Relaxed structures: R-3c LaAlO3(11-20) on R-3m RbTmO2(10-14)

2 cells of LaAlO3(11-20) on 3 of RbTmO2(10-14), with [2-201] along [20-2-1]; the film is strained by +0.1% and −4.4% in the plane and +1.0% along its normal. The learned potential PET-MAD placed the film on the substrate, for up to three pairs of terminations. DFT then relaxed up to 6 Å on each side of the interface, with the rest of the substrate held and the rest of the film rigid, and the same atoms of each slab alone.

The interface (28 Al, 28 La, 132 O, 24 Rb and 24 Tm atoms), relaxed in r2SCAN+rVV10:
236
Lattice="0 7.5617 0 -10.2098 0 0 0 0 53.76" pbc="T T F"
Rb -8.501 4.292 7.322
Rb -5.098 4.292 7.322
Rb -1.694 4.292 7.322
O -6.809 6.624 7.637
O -3.406 6.624 7.637
O -0.003 6.624 7.637
Tm -8.509 0.462 7.912
Tm -5.106 0.462 7.912
Tm -1.703 0.462 7.912
O -6.808 2.032 8.02
O -3.405 2.032 8.02
O -0.001 2.032 8.02
O -8.509 0.632 10.097
O -5.105 0.632 10.097
O -1.702 0.632 10.097
Tm -6.807 2.183 10.304
Tm -3.404 2.183 10.304
Tm -0.001 2.183 10.304
Rb -10.207 5.848 10.305
Rb -6.804 5.848 10.305
Rb -3.401 5.848 10.305
O -8.509 3.636 10.593
O -5.106 3.636 10.593
O -1.703 3.636 10.593
O -6.806 2.214 12.658
O -3.403 2.214 12.658
O 0 2.214 12.658
Tm -8.508 3.684 12.914
Tm -5.105 3.684 12.914
Tm -1.702 3.684 12.914
Rb -8.508 7.465 12.914
Rb -5.105 7.465 12.914
Rb -1.702 7.465 12.914
O -6.806 5.154 13.17
O -3.403 5.154 13.17
O 0 5.154 13.17
O -8.508 3.746 15.177
O -5.105 3.746 15.177
O -1.702 3.746 15.177
Rb -6.806 1.435 15.432
Rb -3.403 1.435 15.432
Rb 0 1.435 15.432
Tm -6.806 5.216 15.432
Tm -3.403 5.216 15.432
Tm 0 5.216 15.432
O -8.508 6.686 15.688
O -5.105 6.686 15.688
O -1.702 6.686 15.688
O -6.806 5.277 17.695
O -3.403 5.277 17.695
O 0 5.277 17.695
Rb -8.508 2.967 17.95
Rb -5.105 2.967 17.95
Rb -1.702 2.967 17.95
Tm -8.508 6.748 17.95
Tm -5.105 6.748 17.95
Tm -1.702 6.748 17.95
O -6.806 0.656 18.206
O -3.403 0.656 18.206
O 0 0.656 18.206
O -8.508 6.809 20.213
O -5.105 6.809 20.213
O -1.702 6.809 20.213
Tm -6.806 0.718 20.468
Tm -3.403 0.718 20.468
Tm 0 0.718 20.468
Rb -6.806 4.498 20.468
Rb -3.403 4.498 20.468
Rb 0 4.498 20.468
O -8.508 2.188 20.724
O -5.105 2.188 20.724
O -1.702 2.188 20.724
O -3.398 0.806 22.705
O -6.815 0.781 22.751
O -0.006 0.782 22.751
Tm -5.13 2.226 22.945
Rb -5.142 6.05 22.942
Tm -1.677 2.242 22.994
Tm -8.527 2.254 23.045
Rb -8.503 6.062 23.143
Rb -1.672 6.098 23.062
O -3.387 3.761 23.186
O -6.835 3.697 23.274
O -0.006 3.758 23.391
O -5.035 2.296 25.163
O -1.757 2.335 25.213
O -8.54 2.277 25.272
Tm -3.464 3.823 25.286
Rb -3.46 0.05 25.464
Tm -6.719 3.692 25.529
O -5.148 5.186 25.506
Rb -6.745 0.091 25.659
Tm -0.049 3.688 25.688
Rb -10.205 0.108 25.885
O -1.814 5.206 26.047
O -8.381 4.956 26.308
O -0.815 3.354 27.845
O -6.229 3.421 27.851
O -3.123 7.444 28.03
O -8.373 7.506 27.986
La -2.095 5.406 28.435
La -7.39 5.425 28.462
O -4.731 5.458 28.837
O -9.857 5.484 28.959
La -7.259 1.664 29.1
O -4.716 1.657 29.097
La -2.13 1.683 29.076
Al -4.891 3.603 29.108
Al -9.92 3.573 29.215
Al -4.538 7.291 29.177
O -9.798 1.652 29.291
Al -9.667 7.33 29.259
O -3.262 3.659 30.011
O -8.352 3.694 30.11
O -6.146 7.253 30.122
O -1.061 7.257 30.153
O -5.82 3.61 30.619
O -0.734 3.631 30.64
O -8.697 7.254 30.706
O -3.621 7.287 30.685
O -7.272 1.678 31.62
O -2.168 1.685 31.612
Al -7.248 3.588 31.748
Al -2.154 3.586 31.746
Al -2.166 7.319 31.745
La -9.818 1.664 31.83
La -4.712 1.667 31.782
La -9.824 5.448 31.792
La -4.717 5.448 31.761
Al -7.252 7.314 31.756
O -2.17 5.447 31.936
O -7.246 5.447 31.951
O -8.647 3.481 32.985
O -3.549 3.477 32.967
O -5.869 7.434 32.984
O -0.774 7.425 32.991
O -6.098 3.455 33.242
O -0.997 3.462 33.245
O -8.412 7.445 33.264
O -3.308 7.449 33.258
O -9.814 5.453 34.328
O -4.709 5.453 34.328
La -7.263 1.673 34.48
La -2.158 1.673 34.48
Al -9.814 3.563 34.474
Al -4.709 3.563 34.474
La -7.263 5.454 34.469
La -2.158 5.454 34.469
Al -9.814 7.344 34.474
Al -4.709 7.344 34.474
O -9.816 1.672 34.621
O -4.711 1.672 34.621
O -8.483 3.66 35.766
O -3.378 3.66 35.766
O -6.038 7.245 35.768
O -0.933 7.245 35.768
O -5.93 3.662 35.883
O -0.825 3.662 35.883
O -8.591 7.245 35.882
O -3.486 7.245 35.882
O -7.262 1.672 37.029
O -2.157 1.672 37.029
La -9.815 1.673 37.17
La -4.71 1.673 37.17
Al -7.262 3.563 37.175
Al -2.157 3.563 37.175
La -9.816 5.454 37.181
La -4.711 5.454 37.181
Al -7.262 7.344 37.175
Al -2.157 7.344 37.175
O -7.264 5.453 37.322
O -2.159 5.453 37.322
O -8.59 3.464 38.469
O -3.486 3.464 38.469
O -5.931 7.441 38.467
O -0.826 7.441 38.467
O -6.039 3.464 38.583
O -0.934 3.464 38.583
O -8.483 7.443 38.584
O -3.378 7.443 38.584
O -9.814 5.453 39.73
O -4.709 5.453 39.73
La -7.263 1.673 39.882
La -2.158 1.673 39.882
Al -9.814 3.563 39.876
Al -4.709 3.563 39.876
La -7.263 5.454 39.871
La -2.158 5.454 39.871
Al -9.814 7.344 39.876
Al -4.709 7.344 39.876
O -9.816 1.672 40.023
O -4.711 1.672 40.023
O -8.418 3.645 41.093
O -3.313 3.645 41.093
O -6.106 7.259 41.094
O -1.002 7.259 41.094
O -5.878 3.638 41.342
O -0.773 3.638 41.342
O -8.647 7.269 41.342
O -3.542 7.269 41.342
La -9.816 1.674 42.542
O -7.26 1.672 42.477
La -4.711 1.674 42.542
O -2.155 1.672 42.477
Al -7.258 3.568 42.582
Al -2.153 3.568 42.582
La -9.816 5.455 42.567
La -4.711 5.455 42.567
Al -7.268 7.338 42.58
Al -2.163 7.338 42.58
O -7.263 5.453 42.681
O -2.158 5.453 42.681
O -8.687 3.507 43.682
O -3.582 3.507 43.682
O -5.841 7.396 43.68
O -0.736 7.396 43.68
O -6.107 3.513 44.175
O -1.002 3.513 44.175
O -8.418 7.394 44.171
O -3.313 7.394 44.171
Al -9.634 3.546 45.186
Al -4.529 3.546 45.186
Al -9.996 7.361 45.184
Al -4.891 7.361 45.184
O -9.814 5.454 45.255
O -4.709 5.454 45.255
O -9.815 1.671 45.391
La -7.263 1.674 45.413
O -4.71 1.671 45.391
La -2.158 1.674 45.413
La -7.263 5.456 45.351
La -2.158 5.456 45.351
O -8.238 3.586 46.336
O -3.133 3.586 46.336
O -6.291 7.321 46.333
O -1.186 7.321 46.333

The strained slab of R-3c LaAlO3(11-20) alone (28 Al, 28 La and 84 O atoms), relaxed in r2SCAN+rVV10:
140
Lattice="0 7.5617 0 -10.2098 0 0 0 0 32" pbc="T T F"
O -6.307 3.571 6.836
O -1.202 3.571 6.836
O -8.245 7.396 6.835
O -3.14 7.396 6.835
La -7.276 5.484 7.746
La -2.171 5.484 7.746
La -7.276 1.702 7.804
La -2.171 1.702 7.804
O -9.829 5.484 7.779
O -4.723 5.484 7.779
O -9.828 1.703 7.906
O -4.723 1.703 7.906
Al -10.014 3.61 7.976
Al -4.909 3.61 7.976
Al -9.643 7.357 7.976
Al -4.538 7.357 7.976
O -8.433 3.641 8.982
O -3.329 3.641 8.982
O -6.118 7.326 8.981
O -1.013 7.326 8.981
O -5.851 3.647 9.483
O -0.746 3.647 9.483
O -8.7 7.32 9.483
O -3.595 7.321 9.483
O -7.276 1.703 10.472
O -2.171 1.703 10.473
La -9.829 1.703 10.592
La -4.724 1.703 10.592
Al -7.278 3.586 10.586
Al -2.173 3.586 10.586
La -9.829 5.484 10.617
La -4.723 5.484 10.617
Al -7.274 7.381 10.586
Al -2.169 7.381 10.586
O -7.276 5.484 10.683
O -2.171 5.484 10.683
O -8.665 3.517 11.816
O -3.56 3.518 11.816
O -5.887 7.449 11.816
O -0.782 7.449 11.816
O -6.121 3.508 12.078
O -1.017 3.508 12.078
O -8.43 7.46 12.078
O -3.325 7.46 12.078
O -9.827 5.484 13.153
O -4.722 5.484 13.153
La -7.277 1.703 13.305
La -2.172 1.703 13.305
Al -9.828 3.593 13.299
Al -4.723 3.593 13.299
La -7.276 5.484 13.294
La -2.171 5.484 13.294
Al -9.828 7.374 13.3
Al -4.723 7.374 13.3
O -9.829 1.702 13.446
O -4.724 1.702 13.446
O -8.496 3.69 14.591
O -3.392 3.69 14.591
O -6.051 7.275 14.594
O -0.946 7.275 14.594
O -5.944 3.692 14.709
O -0.839 3.692 14.709
O -8.605 7.275 14.707
O -3.5 7.275 14.707
O -7.275 1.703 15.854
O -2.17 1.703 15.854
La -9.829 1.703 15.995
La -4.724 1.703 15.995
Al -7.275 3.593 16.001
Al -2.17 3.593 16.001
La -9.829 5.484 16.006
La -4.724 5.484 16.006
Al -7.275 7.374 16
Al -2.17 7.374 16
O -7.277 5.483 16.147
O -2.172 5.483 16.147
O -8.604 3.494 17.294
O -3.499 3.494 17.294
O -5.944 7.471 17.292
O -0.839 7.471 17.292
O -6.052 3.494 17.408
O -0.947 3.494 17.408
O -8.496 7.473 17.41
O -3.391 7.473 17.41
O -9.827 5.484 18.555
O -4.722 5.484 18.555
La -7.277 1.703 18.707
La -2.172 1.703 18.707
Al -9.828 3.593 18.701
Al -4.723 3.593 18.701
La -7.276 5.484 18.696
La -2.171 5.484 18.696
Al -9.828 7.374 18.701
Al -4.723 7.374 18.701
O -9.829 1.702 18.848
O -4.724 1.702 18.848
O -8.431 3.675 19.918
O -3.327 3.675 19.918
O -6.12 7.289 19.919
O -1.015 7.289 19.919
O -5.891 3.668 20.168
O -0.787 3.668 20.168
O -8.66 7.299 20.167
O -3.555 7.299 20.167
O -7.273 1.703 21.302
O -2.169 1.703 21.302
La -9.829 1.704 21.367
La -4.724 1.704 21.367
Al -7.271 3.598 21.407
Al -2.166 3.598 21.407
La -9.829 5.485 21.392
La -4.724 5.485 21.392
Al -7.281 7.368 21.406
Al -2.176 7.368 21.406
O -7.276 5.483 21.506
O -2.171 5.483 21.506
O -8.7 3.537 22.507
O -3.595 3.537 22.507
O -5.854 7.427 22.505
O -0.749 7.427 22.505
O -6.12 3.543 23
O -1.016 3.543 23
O -8.431 7.424 22.996
O -3.326 7.424 22.996
Al -9.648 3.576 24.011
Al -4.543 3.576 24.011
Al -10.009 7.391 24.009
Al -4.904 7.391 24.009
O -9.827 5.484 24.081
O -4.722 5.484 24.081
O -9.829 1.701 24.216
La -7.276 1.704 24.238
O -4.724 1.701 24.216
La -2.171 1.704 24.238
La -7.276 5.487 24.176
La -2.171 5.487 24.176
O -8.251 3.617 25.161
O -3.146 3.617 25.161
O -6.304 7.351 25.158
O -1.199 7.351 25.158

The interface (28 Al, 28 La, 132 O, 24 Rb and 24 Tm atoms), relaxed in r2SCAN+rVV10:
236
Lattice="0 7.5617 0 -10.2098 0 0 0 0 53.76" pbc="T T F"
Rb -8.501 4.292 7.304
Rb -5.098 4.292 7.304
Rb -1.694 4.292 7.304
O -6.809 6.624 7.618
O -3.406 6.624 7.618
O -0.003 6.624 7.618
Tm -8.509 0.462 7.894
Tm -5.106 0.462 7.894
Tm -1.703 0.462 7.894
O -6.808 2.032 8.002
O -3.405 2.032 8.002
O -0.001 2.032 8.002
O -8.509 0.632 10.078
O -5.105 0.632 10.078
O -1.702 0.632 10.078
Tm -6.807 2.183 10.286
Tm -3.404 2.183 10.286
Tm -0.001 2.183 10.286
Rb -10.207 5.848 10.287
Rb -6.804 5.848 10.287
Rb -3.401 5.848 10.287
O -8.509 3.636 10.574
O -5.106 3.636 10.574
O -1.703 3.636 10.574
O -6.806 2.214 12.64
O -3.403 2.214 12.64
O 0 2.214 12.64
Tm -8.508 3.684 12.896
Tm -5.105 3.684 12.896
Tm -1.702 3.684 12.896
Rb -8.508 7.465 12.896
Rb -5.105 7.465 12.896
Rb -1.702 7.465 12.896
O -6.806 5.154 13.151
O -3.403 5.154 13.151
O 0 5.154 13.151
O -8.508 3.746 15.158
O -5.105 3.746 15.158
O -1.702 3.746 15.158
Rb -6.806 1.435 15.414
Rb -3.403 1.435 15.414
Rb 0 1.435 15.414
Tm -6.806 5.216 15.414
Tm -3.403 5.216 15.414
Tm 0 5.216 15.414
O -8.508 6.686 15.669
O -5.105 6.686 15.669
O -1.702 6.686 15.669
O -6.806 5.277 17.676
O -3.403 5.277 17.676
O 0 5.277 17.676
Rb -8.508 2.967 17.932
Rb -5.105 2.967 17.932
Rb -1.702 2.967 17.932
Tm -8.508 6.748 17.932
Tm -5.105 6.748 17.932
Tm -1.702 6.748 17.932
O -6.806 0.656 18.187
O -3.403 0.656 18.187
O 0 0.656 18.187
O -8.508 6.809 20.194
O -5.105 6.809 20.194
O -1.702 6.809 20.194
Tm -6.806 0.718 20.45
Tm -3.403 0.718 20.45
Tm 0 0.718 20.45
Rb -6.806 4.498 20.45
Rb -3.403 4.498 20.45
Rb 0 4.498 20.45
O -8.508 2.188 20.705
O -5.105 2.188 20.705
O -1.702 2.188 20.705
O -6.804 0.791 22.71
O -3.401 0.786 22.726
O -0.016 0.792 22.707
Tm -8.527 2.218 22.929
Rb -8.518 6.061 22.934
Tm -5.086 2.23 22.979
Tm -1.716 2.268 23.017
Rb -1.705 6.042 23.047
Rb -5.122 6.116 23.098
O -6.787 3.746 23.152
O -0.026 3.699 23.267
O -3.409 3.754 23.378
O -8.438 2.292 25.139
O -5.153 2.324 25.198
O -1.723 2.308 25.274
Tm -6.868 3.819 25.252
Rb -10.171 0.037 25.464
Tm -10.1 3.692 25.525
O -8.521 5.179 25.468
Rb -3.369 0.057 25.671
Tm -3.455 3.659 25.675
Rb -6.923 0.157 25.909
O -5.24 5.184 26.002
O -1.531 5.049 26.33
O -4.139 3.378 27.845
O -9.564 3.429 27.864
O -9.531 7.431 28.016
O -4.425 7.456 28.058
La -5.384 5.389 28.35
La -0.472 5.434 28.422
O -7.995 5.424 28.826
O -7.806 1.672 28.983
O -2.997 5.459 29.011
Al -8.177 3.588 29.116
O -2.703 1.623 29.165
La -0.31 1.649 29.168
La -5.418 1.677 29.189
Al -3.003 3.552 29.212
Al -8.148 7.267 29.186
Al -3.055 7.313 29.269
O -6.667 3.687 30.225
O -1.486 7.143 30.209
O -6.602 7.194 30.176
O -1.538 3.718 30.252
O -9.213 3.522 30.547
O -4.123 3.507 30.564
O -9.136 7.36 30.656
O -4.045 7.383 30.714
O -5.583 1.666 31.678
O -0.466 1.661 31.659
La -8.002 5.422 31.744
Al -5.492 3.58 31.761
Al -0.373 3.58 31.762
La -2.909 5.432 31.764
Al -5.507 7.309 31.774
Al -0.384 7.303 31.768
La -8.052 1.677 31.85
La -2.947 1.676 31.882
O -5.458 5.443 31.953
O -0.331 5.441 31.968
O -6.879 7.391 33.022
O -1.767 7.39 33.028
O -9.335 3.422 33.15
O -6.788 3.496 33.11
O -1.676 3.494 33.114
O -4.236 3.435 33.155
O -9.433 7.468 33.253
O -4.338 7.459 33.269
O -8.053 5.448 34.343
O -2.948 5.448 34.343
La -5.502 1.666 34.495
La -0.397 1.666 34.495
Al -8.053 3.557 34.49
Al -2.948 3.557 34.49
La -5.501 5.447 34.484
La -0.396 5.447 34.484
Al -8.053 7.338 34.489
Al -2.948 7.338 34.489
O -8.055 1.667 34.636
O -2.95 1.667 34.636
O -9.381 3.656 35.784
O -4.276 3.656 35.784
O -6.722 7.241 35.781
O -1.617 7.241 35.781
O -6.83 3.656 35.897
O -1.725 3.656 35.897
O -9.274 7.239 35.899
O -4.169 7.239 35.899
O -5.5 1.667 37.044
O -0.395 1.667 37.044
La -8.054 1.666 37.185
La -2.949 1.666 37.185
Al -5.5 3.557 37.19
Al -0.395 3.557 37.19
La -8.054 5.447 37.196
La -2.949 5.447 37.196
Al -5.5 7.338 37.191
Al -0.395 7.338 37.191
O -5.502 5.448 37.337
O -0.397 5.448 37.337
O -9.274 3.46 38.482
O -4.169 3.46 38.482
O -6.829 7.437 38.485
O -1.724 7.437 38.485
O -6.721 3.458 38.6
O -1.616 3.458 38.6
O -9.382 7.437 38.598
O -4.277 7.437 38.598
O -8.053 5.448 39.745
O -2.948 5.448 39.745
La -5.502 1.666 39.897
La -0.397 1.666 39.897
Al -8.053 3.557 39.892
Al -2.948 3.557 39.892
La -5.501 5.447 39.886
La -0.396 5.447 39.886
Al -8.053 7.338 39.891
Al -2.948 7.338 39.891
O -8.055 1.667 40.038
O -2.95 1.667 40.038
O -9.42 3.643 41.136
O -4.315 3.643 41.136
O -9.339 7.248 41.217
O -6.78 7.247 41.243
O -4.234 7.248 41.217
O -1.675 7.247 41.243
O -6.858 3.653 41.323
O -1.753 3.653 41.323
La -8.031 1.651 42.549
O -5.53 1.668 42.463
La -2.926 1.651 42.549
O -0.425 1.668 42.463
Al -5.508 3.561 42.598
Al -0.403 3.561 42.598
La -8.046 5.456 42.576
La -2.941 5.456 42.576
Al -5.501 7.335 42.596
Al -0.396 7.335 42.596
O -5.491 5.447 42.713
O -0.386 5.447 42.713
O -9.191 3.475 43.742
O -4.086 3.475 43.742
O -9.245 7.434 43.797
O -4.14 7.434 43.797
O -6.669 3.499 44.114
O -1.564 3.499 44.114
O -6.719 7.393 44.053
O -1.614 7.393 44.053
Al -8.162 3.53 45.206
Al -3.057 3.53 45.206
Al -8.174 7.36 45.221
Al -3.069 7.36 45.221
O -7.917 5.453 45.317
O -2.812 5.453 45.317
La -5.426 1.657 45.408
La -0.321 1.657 45.408
La -5.433 5.444 45.362
La -0.329 5.444 45.362
O -7.885 1.66 45.499
O -2.78 1.66 45.499
O -9.591 3.577 46.328
O -4.486 3.577 46.328
O -9.6 7.311 46.359
O -4.495 7.311 46.359

The strained slab of R-3c LaAlO3(11-20) alone (28 Al, 28 La and 84 O atoms), relaxed in r2SCAN+rVV10:
140
Lattice="0 7.5617 0 -10.2098 0 0 0 0 32" pbc="T T F"
O -9.622 3.559 6.827
O -4.517 3.559 6.828
O -9.615 7.392 6.859
O -4.509 7.392 6.859
O -7.913 5.473 7.684
La -5.455 5.472 7.742
O -2.808 5.473 7.684
La -0.351 5.472 7.741
La -5.459 1.699 7.813
La -0.354 1.699 7.813
O -7.936 1.702 7.872
O -2.831 1.702 7.872
Al -8.2 3.612 7.959
Al -3.095 3.612 7.959
Al -8.188 7.342 7.973
Al -3.083 7.342 7.974
O -6.737 3.651 9.114
O -1.632 3.651 9.114
O -6.693 7.303 9.062
O -1.588 7.303 9.062
O -9.259 3.683 9.385
O -4.154 3.683 9.385
O -9.213 7.285 9.437
O -4.108 7.285 9.437
O -5.516 1.697 10.452
O -0.411 1.696 10.452
La -8.064 1.708 10.598
La -2.959 1.708 10.598
Al -5.517 3.585 10.585
Al -0.412 3.585 10.585
La -8.047 5.468 10.62
La -2.942 5.468 10.62
Al -5.527 7.373 10.584
Al -0.422 7.373 10.584
O -5.547 5.48 10.724
O -0.442 5.48 10.724
O -6.885 7.468 11.85
O -1.78 7.468 11.85
O -6.805 3.492 11.931
O -1.7 3.492 11.931
O -9.362 3.492 11.967
O -4.257 3.492 11.967
O -9.444 7.459 12.05
O -4.34 7.459 12.05
O -8.072 5.479 13.153
O -2.967 5.479 13.153
La -5.521 1.697 13.305
La -0.416 1.697 13.305
Al -8.072 3.589 13.299
Al -2.967 3.589 13.299
La -5.521 5.478 13.294
La -0.416 5.478 13.294
Al -8.072 7.369 13.299
Al -2.967 7.369 13.299
O -8.074 1.698 13.446
O -2.969 1.698 13.446
O -9.401 3.687 14.593
O -4.296 3.687 14.593
O -6.741 7.272 14.591
O -1.636 7.272 14.591
O -6.849 3.687 14.707
O -1.744 3.687 14.707
O -9.293 7.27 14.708
O -4.188 7.27 14.708
O -5.519 1.698 15.854
O -0.414 1.698 15.854
La -8.073 1.697 15.995
La -2.968 1.697 15.995
Al -5.52 3.588 16
Al -0.415 3.588 16
La -8.074 5.478 16.006
La -2.969 5.478 16.006
Al -5.52 7.369 16
Al -0.415 7.369 16
O -5.522 5.479 16.147
O -0.417 5.479 16.147
O -9.294 3.491 17.292
O -4.189 3.491 17.292
O -6.848 7.468 17.294
O -1.743 7.468 17.294
O -6.74 3.489 17.409
O -1.636 3.489 17.409
O -9.402 7.468 17.408
O -4.297 7.468 17.408
O -8.072 5.479 18.555
O -2.967 5.479 18.555
La -5.521 1.697 18.706
La -0.416 1.697 18.706
Al -8.072 3.589 18.701
Al -2.967 3.589 18.701
La -5.521 5.478 18.696
La -0.416 5.478 18.696
Al -8.072 7.369 18.701
Al -2.967 7.369 18.701
O -8.074 1.698 18.848
O -2.969 1.698 18.848
O -9.44 3.675 19.946
O -4.335 3.675 19.946
O -9.358 7.28 20.027
O -4.253 7.28 20.027
O -6.877 3.684 20.133
O -1.772 3.684 20.133
O -6.799 7.278 20.052
O -1.695 7.278 20.052
O -5.55 1.7 21.272
O -0.445 1.7 21.272
La -8.05 1.682 21.359
La -2.945 1.682 21.359
Al -5.527 3.592 21.407
Al -0.422 3.592 21.407
La -8.066 5.487 21.386
La -2.961 5.487 21.386
Al -5.52 7.366 21.406
Al -0.415 7.366 21.406
O -5.511 5.479 21.523
O -0.406 5.479 21.523
O -9.211 3.506 22.551
O -4.106 3.506 22.551
O -9.264 7.465 22.607
O -4.159 7.465 22.607
O -6.688 3.53 22.923
O -1.584 3.53 22.923
O -6.738 7.424 22.863
O -1.633 7.424 22.863
Al -8.181 3.561 24.016
Al -3.076 3.561 24.016
Al -8.193 7.391 24.031
Al -3.088 7.391 24.031
O -7.936 5.484 24.127
O -2.831 5.484 24.127
La -5.446 1.688 24.218
La -0.341 1.688 24.218
La -5.453 5.476 24.171
La -0.348 5.476 24.171
O -7.904 1.692 24.309
O -2.8 1.692 24.309
O -9.61 3.608 25.138
O -4.505 3.608 25.138
O -9.619 7.342 25.169
O -4.514 7.342 25.169

The interface (28 Al, 28 La, 132 O, 24 Rb and 24 Tm atoms), relaxed in r2SCAN+rVV10:
236
Lattice="0 7.5617 0 -10.2098 0 0 0 0 53.76" pbc="T T F"
Rb -8.501 4.292 7.314
Rb -5.098 4.292 7.314
Rb -1.694 4.292 7.314
O -6.809 6.624 7.628
O -3.406 6.624 7.628
O -0.003 6.624 7.628
Tm -8.509 0.462 7.904
Tm -5.106 0.462 7.904
Tm -1.703 0.462 7.904
O -6.808 2.032 8.012
O -3.405 2.032 8.012
O -0.001 2.032 8.012
O -8.509 0.632 10.088
O -5.105 0.632 10.088
O -1.702 0.632 10.088
Tm -6.807 2.183 10.296
Tm -3.404 2.183 10.296
Tm -0.001 2.183 10.296
Rb -10.207 5.848 10.297
Rb -6.804 5.848 10.297
Rb -3.401 5.848 10.297
O -8.509 3.636 10.584
O -5.106 3.636 10.584
O -1.703 3.636 10.584
O -6.806 2.214 12.65
O -3.403 2.214 12.65
O 0 2.214 12.65
Tm -8.508 3.684 12.906
Tm -5.105 3.684 12.906
Tm -1.702 3.684 12.906
Rb -8.508 7.465 12.906
Rb -5.105 7.465 12.906
Rb -1.702 7.465 12.906
O -6.806 5.154 13.161
O -3.403 5.154 13.161
O 0 5.154 13.161
O -8.508 3.746 15.168
O -5.105 3.746 15.168
O -1.702 3.746 15.168
Rb -6.806 1.435 15.424
Rb -3.403 1.435 15.424
Rb 0 1.435 15.424
Tm -6.806 5.216 15.424
Tm -3.403 5.216 15.424
Tm 0 5.216 15.424
O -8.508 6.686 15.679
O -5.105 6.686 15.679
O -1.702 6.686 15.679
O -6.806 5.277 17.686
O -3.403 5.277 17.686
O 0 5.277 17.686
Rb -8.508 2.967 17.942
Rb -5.105 2.967 17.942
Rb -1.702 2.967 17.942
Tm -8.508 6.748 17.942
Tm -5.105 6.748 17.942
Tm -1.702 6.748 17.942
O -6.806 0.656 18.197
O -3.403 0.656 18.197
O 0 0.656 18.197
O -8.508 6.809 20.204
O -5.105 6.809 20.204
O -1.702 6.809 20.204
Tm -6.806 0.718 20.46
Tm -3.403 0.718 20.46
Tm 0 0.718 20.46
Rb -6.806 4.498 20.46
Rb -3.403 4.498 20.46
Rb 0 4.498 20.46
O -8.508 2.188 20.715
O -5.105 2.188 20.715
O -1.702 2.188 20.715
O -10.201 0.778 22.737
O -6.8 0.778 22.739
O -3.408 0.802 22.692
Tm -1.677 2.224 22.932
Rb -1.665 6.045 22.927
Tm -5.129 2.239 22.98
Tm -8.489 2.251 23.028
Rb -5.133 6.093 23.047
Rb -8.512 6.058 23.126
O -3.419 3.758 23.17
O -10.181 3.693 23.255
O -6.8 3.755 23.372
O -1.773 2.29 25.147
O -5.048 2.33 25.193
O -8.476 2.272 25.252
Tm -3.342 3.818 25.27
Rb -3.345 0.042 25.439
Tm -0.087 3.686 25.508
O -1.658 5.181 25.487
Rb -0.061 0.085 25.627
Tm -6.76 3.683 25.664
Rb -6.808 0.105 25.857
O -4.994 5.198 26.026
O -8.637 4.949 26.285
O -5.998 3.336 27.808
O -0.575 3.41 27.816
O -8.66 7.5 27.945
O -3.712 7.434 27.996
La -9.634 5.418 28.435
La -4.721 5.391 28.41
O -2.084 5.448 28.786
O -7.164 5.477 28.908
O -2.101 1.644 29.05
La -9.768 1.651 29.071
La -4.687 1.673 29.051
Al -1.92 3.592 29.065
Al -2.285 7.279 29.133
Al -7.105 3.562 29.174
Al -7.361 7.318 29.217
O -7.23 1.639 29.257
O -3.535 3.648 30
O -8.656 3.688 30.099
O -0.691 7.243 30.112
O -5.776 7.247 30.153
O -6.065 3.632 30.579
O -0.982 3.605 30.562
O -8.35 7.222 30.642
O -3.21 7.264 30.627
O -9.75 1.666 31.577
O -4.646 1.675 31.572
Al -9.789 3.574 31.716
Al -4.673 3.573 31.715
La -2.101 5.435 31.722
Al -9.764 7.302 31.724
Al -4.64 7.307 31.714
La -7.209 1.649 31.801
La -2.105 1.653 31.753
La -7.203 5.436 31.753
O -9.784 5.434 31.93
O -4.647 5.434 31.915
O -8.43 3.465 33.009
O -3.318 3.46 32.993
O -5.992 7.419 33.014
O -0.896 7.428 33.007
O -0.771 3.425 33.15
O -5.872 3.435 33.153
O -8.561 7.444 33.172
O -3.456 7.45 33.168
O -7.21 5.44 34.296
O -2.105 5.44 34.296
La -9.764 1.66 34.447
La -4.659 1.66 34.447
Al -7.21 3.55 34.442
Al -2.105 3.55 34.442
La -9.764 5.441 34.437
La -4.659 5.441 34.437
Al -7.21 7.331 34.442
Al -2.105 7.331 34.442
O -7.212 1.659 34.588
O -2.107 1.659 34.588
O -5.879 3.647 35.734
O -0.774 3.647 35.734
O -8.539 7.232 35.736
O -3.434 7.232 35.736
O -5.987 7.232 35.849
O -0.882 7.232 35.849
O -8.431 3.649 35.851
O -3.326 3.649 35.851
O -9.762 1.66 36.997
O -4.657 1.66 36.997
La -7.211 1.66 37.138
La -2.106 1.66 37.138
Al -9.762 3.55 37.143
Al -4.657 3.55 37.143
La -7.212 5.441 37.148
La -2.107 5.441 37.148
Al -9.762 7.331 37.143
Al -4.658 7.331 37.143
O -9.764 5.44 37.289
O -4.66 5.44 37.289
O -5.986 3.451 38.437
O -0.881 3.451 38.437
O -8.431 7.428 38.435
O -3.327 7.428 38.435
O -8.54 3.451 38.55
O -3.435 3.451 38.55
O -5.878 7.43 38.552
O -0.774 7.43 38.552
O -7.21 5.44 39.698
O -2.105 5.44 39.698
La -9.764 1.66 39.849
La -4.659 1.66 39.849
Al -7.21 3.55 39.843
Al -2.105 3.55 39.843
La -9.764 5.441 39.838
La -4.659 5.441 39.838
Al -7.21 7.331 39.844
Al -2.105 7.331 39.844
O -7.212 1.659 39.99
O -2.107 1.659 39.99
O -8.553 3.647 41.12
O -3.448 3.647 41.12
O -5.869 7.232 41.119
O -0.764 7.232 41.119
O -5.989 3.627 41.252
O -0.884 3.627 41.252
O -8.432 7.253 41.254
O -3.327 7.253 41.254
O -9.763 1.659 42.431
O -4.659 1.659 42.431
La -7.212 1.661 42.513
La -2.107 1.661 42.513
Al -9.758 3.555 42.549
Al -4.653 3.555 42.549
La -7.212 5.442 42.532
La -2.107 5.442 42.532
Al -9.769 7.325 42.55
Al -4.664 7.325 42.55
O -9.761 5.441 42.662
O -4.656 5.441 42.662
O -8.355 3.482 43.675
O -3.25 3.482 43.675
O -6.07 7.395 43.674
O -0.965 7.395 43.674
O -5.832 3.494 44.117
O -0.727 3.494 44.117
O -8.594 7.388 44.124
O -3.489 7.388 44.124
Al -7.396 3.532 45.165
Al -2.291 3.532 45.165
O -7.212 5.439 45.228
O -2.107 5.439 45.228
Al -7.027 7.351 45.166
Al -1.922 7.351 45.166
La -9.764 5.441 45.314
La -4.659 5.441 45.314
La -9.764 1.663 45.38
O -7.209 1.661 45.385
La -4.659 1.663 45.38
O -2.104 1.661 45.385
O -8.803 3.577 46.31
O -3.698 3.577 46.31
O -5.623 7.304 46.311
O -0.518 7.304 46.311
